Relaxed crystal structures

Cs3Cd2VS6 (C2/c), relaxed in r2SCAN:
{"group": "C2/c", "cell": {"a": 11.782, "b": 12.26, "c": 14.278, "beta": 128.67}, "sites": [["Cs", "4e", 0, 0.8733, 0.25], ["Cs", "8f", 0.8111, 0.3462, 0.9072], ["Cd", "8f", 0.8344, -0.0167, 0.9186], ["V", "4e", 0, 0.5127, 0.25], ["S", "8f", -0.0115, 0.109, 0.0954], ["S", "8f", 0.6292, 0.0892, 0.7262], ["S", "8f", 0.6326, 0.8839, 0.9074]]}

Cs3Cd2VSe6 (C2/c), relaxed in r2SCAN:
{"group": "C2/c", "cell": {"a": 12.098, "b": 12.615, "c": 14.614, "beta": 128.24}, "sites": [["Cs", "4e", 0, 0.8745, 0.25], ["Cs", "8f", 0.8136, 0.3513, 0.9081], ["Cd", "8f", 0.8349, -0.0136, 0.9197], ["V", "4e", 0, 0.5105, 0.25], ["Se", "8f", -0.0089, 0.1152, 0.0975], ["Se", "8f", 0.6328, 0.0959, 0.7257], ["Se", "8f", 0.6343, 0.8828, 0.9124]]}

Cs4Cd2GaVSe8 (C2), relaxed in r2SCAN:
{"group": "C2", "cell": {"a": 11.975, "b": 12.598, "c": 7.827, "beta": 103.56}, "sites": [["Cs", "2a", 0, 0.63, 0], ["Cs", "2b", 0, 0.1443, 0.5], ["Cs", "4c", 0.7652, 0.3552, 0.7536], ["Cd", "4c", 0.7551, -0.011, 0.7426], ["V", "2a", 0, -0.0033, 0], ["Ga", "2b", 0, 0.5035, 0.5], ["Se", "4c", 0.8516, 0.1035, 0.03], ["Se", "4c", 0.9534, 0.8892, 0.7556], ["Se", "4c", 0.667, 0.1079, 0.4711], ["Se", "4c", 0.5675, 0.8905, 0.7583]]}

Li3Cd4VS8 (P-4), relaxed in r2SCAN:
{"group": "P-4", "cell": {"a": 5.711, "c": 11.262}, "sites": [["V", "1a", 0, 0, 0], ["Li", "1c", 0.5, 0.5, 0], ["Li", "2g", 0, 0.5, 0.238], ["Cd", "2g", 0, 0.5, 0.7388], ["Cd", "1b", 0, 0, 0.5], ["Cd", "1d", 0.5, 0.5, 0.5], ["S", "4h", 0.224, 0.2213, 0.1063], ["S", "4h", 0.2347, 0.7311, 0.3638]]}

Cs2PbCdSe4 (C2), relaxed in r2SCAN:
{"group": "C2", "cell": {"a": 8.334, "b": 12.246, "c": 6.792, "beta": 116.51}, "sites": [["Cs", "2a", 0, 0.64, 0], ["Cs", "2b", 0, 0.3695, 0.5], ["Pb", "2a", 0, 0.015, 0], ["Cd", "2b", 0, -0.0037, 0.5], ["Se", "4c", 0.1996, 0.1217, 0.3651], ["Se", "4c", 0.802, 0.891, 0.123]]}

Li3Cd8VS12 (P-4), relaxed in r2SCAN:
{"group": "P-4", "cell": {"a": 5.774, "c": 17.126}, "sites": [["V", "1a", 0, 0, 0], ["Li", "1c", 0.5, 0.5, 0], ["Li", "2g", 0, 0.5, 0.1544], ["Cd", "2g", 0, 0.5, 0.8307], ["Cd", "2e", 0, 0, 0.3218], ["Cd", "2f", 0.5, 0.5, 0.3266], ["Cd", "2g", 0, 0.5, 0.4988], ["S", "4h", 0.2229, 0.22, 0.0692], ["S", "4h", 0.239, 0.7299, 0.2359], ["S", "4h", 0.2492, 0.246, 0.4121]]}

Cs3CdVSe5 (C2/m), relaxed in r2SCAN:
{"group": "C2/m", "cell": {"a": 13.952, "b": 7.7, "c": 16.287, "beta": 114.04}, "sites": [["Cs", "4i", 0.2773, 0, 0.125], ["Cs", "4i", 0.6074, 0, 0.2064], ["Cs", "4i", 0.159, 0, 0.513], ["Cd", "4i", 0.9852, 0, 0.0932], ["V", "4i", 0.9461, 0, 0.2702], ["Se", "4g", 0, 0.2655, 0], ["Se", "4i", 0.1139, 0, 0.2705], ["Se", "4i", 0.8132, 0, 0.1279], ["Se", "8j", 0.9297, 0.2392, 0.3433]]}

Li4Cd2InVS8 (P2), relaxed in r2SCAN:
{"group": "P2", "cell": {"a": 5.659, "b": 11.119, "c": 5.692, "beta": 90.09}, "sites": [["V", "1a", 0, 0, 0], ["Li", "1d", 0.5, -0.0054, 0.5], ["Li", "1b", 0, 0.242, 0.5], ["Cd", "1c", 0.5, 0.2509, 0], ["Cd", "1a", 0, 0.5111, 0], ["In", "1d", 0.5, 0.509, 0.5], ["Li", "1b", 0, 0.753, 0.5], ["Li", "1c", 0.5, 0.7542, 0], ["S", "2e", 0.2227, 0.109, 0.2314], ["S", "2e", 0.2435, 0.3704, 0.7319], ["S", "2e", 0.2577, 0.6407, 0.2562], ["S", "2e", 0.2187, 0.8923, 0.781]]}

Li5Cd4In2VS12 (P-4), relaxed in r2SCAN:
{"group": "P-4", "cell": {"a": 5.729, "c": 16.795}, "sites": [["V", "1a", 0, 0, 0], ["Li", "1c", 0.5, 0.5, 0], ["Li", "2g", 0, 0.5, 0.1597], ["Cd", "2g", 0, 0.5, 0.8266], ["Li", "2e", 0, 0, 0.3235], ["In", "2f", 0.5, 0.5, 0.329], ["Cd", "2g", 0, 0.5, 0.4988], ["S", "4h", 0.2227, 0.2219, 0.071], ["S", "4h", 0.2378, 0.7316, 0.2429], ["S", "4h", 0.2453, 0.2418, 0.4092]]}

Li5Cd4Al2VS12 (P-4), relaxed in r2SCAN:
{"group": "P-4", "cell": {"a": 5.635, "c": 16.47}, "sites": [["V", "1a", 0, 0, 0], ["Li", "1c", 0.5, 0.5, 0], ["Li", "2g", 0, 0.5, 0.1673], ["Cd", "2g", 0, 0.5, 0.8182], ["Al", "2e", 0, 0, 0.3309], ["Li", "2f", 0.5, 0.5, 0.3301], ["Cd", "2g", 0, 0.5, 0.4981], ["S", "4h", 0.2257, 0.2234, 0.0735], ["S", "4h", 0.2204, 0.7466, 0.255], ["S", "4h", 0.242, 0.2366, 0.4055]]}

Li5Cd4Al2VS12 (P2), relaxed in r2SCAN:
{"group": "P2", "cell": {"a": 5.685, "b": 16.34, "c": 5.656, "beta": 89.95}, "sites": [["V", "1a", 0, 0.0002, 0], ["Li", "1d", 0.5, 0.0029, 0.5], ["Li", "1b", 0, 0.1659, 0.5], ["Cd", "1c", 0.5, 0.1808, 0], ["Li", "1a", 0, 0.3286, 0], ["Al", "1d", 0.5, 0.3301, 0.5], ["Cd", "1b", 0, 0.4976, 0.5], ["Cd", "1c", 0.5, 0.502, 0], ["Al", "1a", 0, 0.6703, 0], ["Li", "1d", 0.5, 0.6676, 0.5], ["Li", "1c", 0.5, 0.833, 0], ["Cd", "1b", 0, 0.8187, 0.5], ["S", "2e", 0.2225, 0.0745, 0.222], ["S", "2e", 0.2516, 0.2523, 0.7154], ["S", "2e", 0.2669, 0.4055, 0.2609], ["S", "2e", 0.2319, 0.5937, 0.7623], ["S", "2e", 0.7467, 0.7453, 0.7782], ["S", "2e", 0.2236, 0.9271, 0.7741]]}

Li5Cd4Al2VS12 (C2), relaxed in r2SCAN:
{"group": "C2", "cell": {"a": 7.931, "b": 33.126, "c": 5.619, "beta": 135}, "sites": [["V", "2a", 0, 0.0001, 0], ["Li", "2a", 0, 0.4975, 0], ["Li", "2b", 0, 0.5818, 0.5], ["Cd", "2b", 0, 0.0838, 0.5], ["Al", "2a", 0, 0.6672, 0], ["Cd", "2a", 0, 0.1681, 0], ["Li", "2b", 0, 0.2525, 0.5], ["Cd", "2b", 0, 0.7541, 0.5], ["Al", "2a", 0, 0.3375, 0], ["Cd", "2a", 0, 0.839, 0], ["Li", "2b", 0, 0.4153, 0.5], ["Li", "2b", 0, 0.9157, 0.5], ["S", "4c", 0.2352, 0.0372, 0.0122], ["S", "4c", 0.7158, 0.1257, 0.4554], ["S", "4c", 0.2641, 0.2075, -0.0165], ["S", "4c", 0.7826, 0.2961, 0.5428], ["S", "4c", 0.2264, 0.3783, 0.0015], ["S", "4c", 0.7187, 0.4636, 0.4374]]}

Li5Cd4Al2VS12 (P2), relaxed in r2SCAN:
{"group": "P2", "cell": {"a": 5.604, "b": 16.729, "c": 5.587, "beta": 90.05}, "sites": [["V", "1a", 0, 0.0021, 0], ["Li", "1d", 0.5, 1.0003, 0.5], ["Li", "1b", 0, 0.1656, 0.5], ["Cd", "1c", 0.5, 0.1687, 0], ["Al", "1d", 0.5, 0.3347, 0.5], ["Cd", "1a", 0, 0.3367, 0], ["Li", "1c", 0.5, 0.5043, 0], ["Cd", "1b", 0, 0.5076, 0.5], ["Al", "1a", 0, 0.675, 0], ["Cd", "1d", 0.5, 0.673, 0.5], ["Li", "1c", 0.5, 0.8296, 0], ["Li", "1b", 0, 0.8302, 0.5], ["S", "2e", 0.2218, 0.0763, 0.2354], ["S", "2e", 0.2604, 0.2522, 0.7162], ["S", "2e", 0.2808, 0.4149, 0.2643], ["S", "2e", 0.2378, 0.5908, 0.7852], ["S", "2e", 0.2294, 0.7541, 0.2309], ["S", "2e", 0.2207, 0.9301, 0.7803]]}

Li5Cd4Al2VS12 (Pm), relaxed in r2SCAN:
{"group": "Pm", "cell": {"a": 6.975, "b": 11.645, "c": 6.464, "beta": 90.23}, "sites": [["V", "1a", -0.0152, 0, -0.0043], ["Li", "2c", 0.4908, 0.1629, 0.0108], ["Cd", "2c", 1.0156, 0.3339, 0.0177], ["Cd", "1b", 0.5005, 0.5, 0.0029], ["Cd", "1a", 0.3328, 0, 0.4805], ["Li", "2c", 0.8246, 0.1723, 0.4928], ["Al", "2c", 0.325, 0.3333, 0.5041], ["Li", "1b", 0.8425, 0.5, 0.5052], ["S", "1a", 0.9826, 0, 0.3294], ["S", "1a", 0.2778, 0, 0.8858], ["S", "2c", 0.8332, 0.1482, 0.8831], ["S", "2c", 0.4951, 0.1834, 0.3799], ["S", "2c", 0.02, 0.3306, 0.4034], ["S", "2c", 0.3422, 0.323, 0.853], ["S", "1b", 0.4805, 0.5, 0.401], ["S", "1b", 0.8348, 0.5, 0.8744]]}
